Relaxed surfaces of NLa32Te23 (I-4)

Miller indices refer to the conventional cell with roughly a = 13.5 Å, c = 19.2 Å. A slab's termination, or an adsorbate's site, needn't be the most stable one. Unless it was free, the lattice is the bulk crystal's, which may come from another functional.

A (001) slab (64 La, 2 N and 46 Te atoms), relaxed in r2SCAN+rVV10 with the first 56 atoms held:
112
Lattice="13.4888 0 0 0 13.4888 0 0 0 34.0736" pbc="T T F"
La 2.641 5.073 12.645
La 10.848 8.416 12.645
La 4.067 1.648 12.654
La 9.422 11.841 12.654
Te 6.744 0 13.112
Te 0 6.744 13.112
La 8.392 2.678 13.569
La 11.817 4.103 13.578
La 1.672 9.385 13.578
La 5.097 10.811 13.569
Te 9.284 5.892 14.315
Te 4.205 7.597 14.315
Te 10.943 0.899 14.35
Te 2.546 12.589 14.35
La 0.733 1.656 14.966
La 6.011 5.058 14.979
La 7.478 8.431 14.979
La 12.756 11.833 14.966
Te 3.357 3.358 15.525
Te 10.132 10.131 15.525
La 1.667 6.024 16.043
La 11.822 7.465 16.043
La 5.027 0.68 16.065
La 8.462 12.809 16.065
Te 7.562 2.52 16.678
Te 12.611 4.152 16.677
Te 0.878 9.337 16.677
Te 5.927 10.968 16.678
La 9.391 5.008 17.396
La 4.098 8.48 17.396
La 11.318 1.324 17.536
La 2.17 12.164 17.536
N 0 0 17.899
Te 6.744 6.744 17.899
La 1.324 2.17 18.262
La 12.164 11.318 18.262
La 5.008 4.098 18.403
La 8.48 9.391 18.403
Te 4.152 0.878 19.121
Te 2.52 5.927 19.121
Te 10.968 7.562 19.121
Te 9.337 12.611 19.121
La 12.809 5.027 19.734
La 0.68 8.462 19.734
La 7.465 1.667 19.755
La 6.024 11.822 19.755
Te 10.131 3.357 20.274
Te 3.358 10.132 20.274
La 11.833 0.733 20.832
La 8.431 6.011 20.82
La 5.058 7.478 20.82
La 1.656 12.756 20.832
Te 0.899 2.546 21.448
Te 12.589 10.943 21.448
Te 5.892 4.205 21.484
Te 7.597 9.284 21.484
La 9.627 4.644 7.924
La 3.861 8.845 7.924
La 10.944 2.039 8.03
La 2.545 11.45 8.03
Te 0 0 8.289
La 5.778 5.074 8.564
La 7.711 8.415 8.564
La 1.746 2.609 8.999
La 11.743 10.879 8.999
Te 4.266 0.727 9.34
Te 9.223 12.762 9.34
Te 2.542 5.863 9.352
Te 10.947 7.626 9.352
N 6.744 6.744 9.586
La 7.406 1.827 10.096
La 6.082 11.662 10.096
La 12.78 4.976 10.221
La 0.709 8.513 10.221
Te 10.114 3.344 10.821
Te 3.374 10.145 10.821
La 11.808 0.715 11.228
La 8.433 5.968 11.206
La 5.055 7.521 11.206
La 1.681 12.774 11.228
Te 5.813 4.174 11.829
Te 7.676 9.315 11.829
Te 0.862 2.534 11.949
Te 12.626 10.955 11.949
La 4.083 1.665 22.215
La 2.69 5.095 22.21
La 10.799 8.394 22.21
La 9.405 11.824 22.215
Te 0 6.744 22.743
Te 6.744 0 22.757
La 8.442 2.622 23.115
La 11.807 4.109 23.101
La 1.682 9.38 23.101
La 5.047 10.867 23.115
Te 11.046 0.85 23.975
Te 9.19 5.878 23.995
Te 4.299 7.61 23.995
Te 2.443 12.639 23.975
La 0.684 1.871 24.549
La 12.805 11.618 24.549
La 6.05 4.875 24.57
La 7.439 8.614 24.57
Te 3.369 3.371 25.107
Te 10.12 10.118 25.107
La 4.998 0.61 25.547
La 1.744 6.134 25.534
La 11.745 7.355 25.534
La 8.491 12.879 25.547
Te 7.516 2.412 26.22
Te 12.712 4.337 26.221
Te 0.777 9.152 26.221
Te 5.973 11.077 26.22

A (001) slab (64 La, 2 N and 46 Te atoms), relaxed in r2SCAN+rVV10 with the first 62 atoms held:
112
Lattice="13.4888 0 0 0 13.4888 0 0 0 34.7693" pbc="T T F"
Te 10.102 3.388 12.029
Te 3.387 10.101 12.029
La 11.802 0.734 12.575
La 8.4 6.011 12.587
La 5.089 7.478 12.587
La 1.686 12.755 12.575
Te 0.853 2.54 13.239
Te 5.845 4.198 13.203
Te 7.644 9.29 13.203
Te 12.636 10.949 13.239
La 4.067 1.648 13.985
La 2.641 5.073 13.975
La 10.848 8.416 13.975
La 9.422 11.841 13.985
Te 6.744 0 14.442
Te 0 6.744 14.442
La 8.392 2.678 14.899
La 11.817 4.103 14.909
La 1.672 9.385 14.909
La 5.097 10.811 14.899
Te 9.284 5.892 15.645
Te 4.205 7.597 15.645
Te 10.943 0.899 15.681
Te 2.546 12.589 15.681
La 0.733 1.656 16.297
La 6.011 5.058 16.309
La 7.478 8.431 16.309
La 12.756 11.833 16.297
Te 3.357 3.358 16.855
Te 10.132 10.131 16.855
La 5.027 0.68 17.396
La 1.667 6.024 17.374
La 11.822 7.465 17.374
La 8.462 12.809 17.396
Te 7.562 2.52 18.009
Te 12.611 4.152 18.008
Te 0.878 9.337 18.008
Te 5.927 10.968 18.009
La 9.391 5.008 18.726
La 4.098 8.48 18.726
La 11.318 1.324 18.867
La 2.17 12.164 18.867
N 0 0 19.23
Te 6.744 6.744 19.23
La 1.324 2.17 19.593
La 12.164 11.318 19.593
La 5.008 4.098 19.734
La 8.48 9.391 19.734
Te 4.152 0.878 20.452
Te 2.52 5.927 20.451
Te 10.968 7.562 20.451
Te 9.337 12.611 20.452
La 7.465 1.667 21.086
La 12.809 5.027 21.064
La 0.68 8.462 21.064
La 6.024 11.822 21.086
Te 10.131 3.357 21.604
Te 3.358 10.132 21.604
La 11.833 0.733 22.163
La 8.431 6.011 22.15
La 5.058 7.478 22.15
La 1.656 12.756 22.163
La 1.476 6.141 8.051
La 12.013 7.348 8.051
Te 7.685 2.748 8.428
Te 12.444 4.177 8.394
Te 1.045 9.311 8.394
Te 5.804 10.741 8.428
La 10.671 1.707 9.248
La 2.818 11.782 9.248
La 9.29 5.278 9.437
La 4.199 8.21 9.437
Te 0 0 9.604
La 5.602 4.796 9.993
La 7.887 8.693 9.993
La 1.592 2.63 10.177
La 11.897 10.859 10.177
N 6.744 6.744 10.445
Te 4.243 0.87 10.762
Te 9.246 12.618 10.762
Te 2.571 5.764 10.912
Te 10.918 7.725 10.912
La 7.43 1.751 11.513
La 12.768 5.098 11.508
La 0.721 8.39 11.508
La 6.059 11.737 11.513
Te 0.897 2.575 22.741
Te 12.592 10.913 22.741
Te 5.84 4.225 22.77
Te 7.649 9.263 22.77
La 4.095 1.652 23.567
La 9.394 11.837 23.567
La 2.64 5.154 23.699
La 10.849 8.334 23.699
Te 6.744 0 23.866
Te 0 6.744 23.985
La 11.762 4.115 24.328
La 1.727 9.374 24.328
La 8.285 2.667 24.53
La 5.204 10.822 24.53
Te 10.944 0.967 25.359
Te 9.208 5.82 25.392
Te 4.281 7.668 25.392
Te 2.545 12.522 25.359
La 0.703 1.641 25.672
La 6.05 4.956 25.748
La 7.439 8.533 25.748
La 12.786 11.847 25.672
Te 3.368 3.269 26.417
Te 10.121 10.219 26.417
La 5.499 0.759 26.705
La 7.99 12.73 26.705

A (110) slab (64 La, 2 N and 46 Te atoms), relaxed in r2SCAN+rVV10 with the first 62 atoms held:
112
Lattice="13.5153 0 0 -0.053 13.5152 0 0 0 34.7246" pbc="T T F"
Te 12.72 4.231 12.549
Te 5.885 10.987 12.578
La 7.572 0.156 13.104
La 10.977 1.608 13.074
La 0.811 6.951 13.095
La 4.186 8.341 13.096
Te 10.087 11.858 13.7
Te 8.429 3.383 13.784
Te 3.35 5.094 13.793
Te 1.64 10.186 13.821
La 13.297 12.835 13.856
La 5.153 2.543 14.466
La 6.634 5.946 14.484
La 11.914 9.362 14.459
Te 2.499 0.778 14.941
Te 9.296 7.602 14.95
La 0.87 3.472 15.42
La 11.006 4.913 15.425
La 7.59 10.25 15.485
La 4.222 11.684 15.468
Te 11.832 1.675 16.133
Te 6.758 0 16.154
Te -0.027 6.758 16.154
Te 5.049 8.434 16.175
La 8.579 2.49 16.839
La 9.973 12.642 16.823
La 3.262 5.874 16.887
La 1.808 9.247 16.882
Te 5.963 4.255 17.367
Te 12.628 10.947 17.358
La 0.811 0.101 17.824
La 4.208 1.595 17.842
La 10.879 8.322 17.849
Te 1.651 3.387 18.514
Te 10.067 5.078 18.487
La 7.41 6.925 18.452
Te 3.328 11.831 18.524
Te 8.375 10.139 18.608
La 11.921 2.538 19.212
La 13.299 5.919 19.213
La 5.113 9.29 19.234
La 6.552 12.7 19.203
Te 9.283 0.83 19.73
Te 2.497 7.536 19.758
La 0.809 10.242 20.249
La 7.617 3.491 20.271
La 4.73 5.263 20.325
La 10.918 11.675 20.279
Te 0 0 20.923
Te 5.063 1.718 20.922
N 6.731 6.758 20.923
Te 11.764 8.446 20.924
La 8.218 8.764 21.521
La 1.83 2.551 21.567
La 10.001 5.884 21.575
La 3.224 12.666 21.596
Te 12.669 4.229 22.116
Te 5.936 10.988 22.087
La 7.596 0.193 22.633
La 10.971 1.584 22.634
La 0.788 6.914 22.642
La 4.193 8.365 22.612
Te 5.854 4.069 7.936
La 3.947 1.555 8.514
La 7.627 6.746 8.503
La 10.859 8.243 8.517
Te 8.234 10.029 8.729
Te 3.487 11.86 8.787
Te 1.419 3.274 8.926
Te 10.335 5.072 8.87
La 13.397 5.936 9.807
La 5.158 9.267 9.833
La 6.563 12.606 9.825
La 11.939 2.317 9.879
Te 9.178 0.836 10.088
La 0.582 13.187 10.059
Te 2.546 7.558 10.233
La 0.987 10.196 10.524
La 7.651 3.495 10.641
La 4.086 4.893 10.621
La 11.082 12.012 10.687
Te 5.074 1.703 11.388
Te 6.699 6.718 11.43
Te 11.822 8.551 11.397
N 12.657 0.66 11.638
La 8.563 9.319 11.933
La 9.999 5.945 12.019
La 3.284 12.62 12.041
La 1.633 2.237 12.052
Te 3.388 5.082 23.155
Te 8.401 3.421 23.322
Te 1.62 10.141 23.282
Te 10.099 11.806 23.271
La 6.572 6.109 23.369
La 5.186 2.541 24.076
La 11.818 9.187 24.13
La 13.387 12.745 24.082
Te 2.582 0.838 24.459
Te 9.185 7.493 24.483
La 0.938 3.488 24.833
La 11.007 4.959 24.846
La 7.594 10.191 24.767
La 4.204 11.703 24.797
Te 11.819 1.859 25.815
Te 6.77 13.314 25.845
Te 0.114 6.514 25.853
Te 4.97 8.679 25.856
La 3.359 5.979 26.072
La 8.645 2.339 26.167
La 1.728 9.202 26.192
La 10.02 12.682 26.186
Te 12.674 10.982 26.782
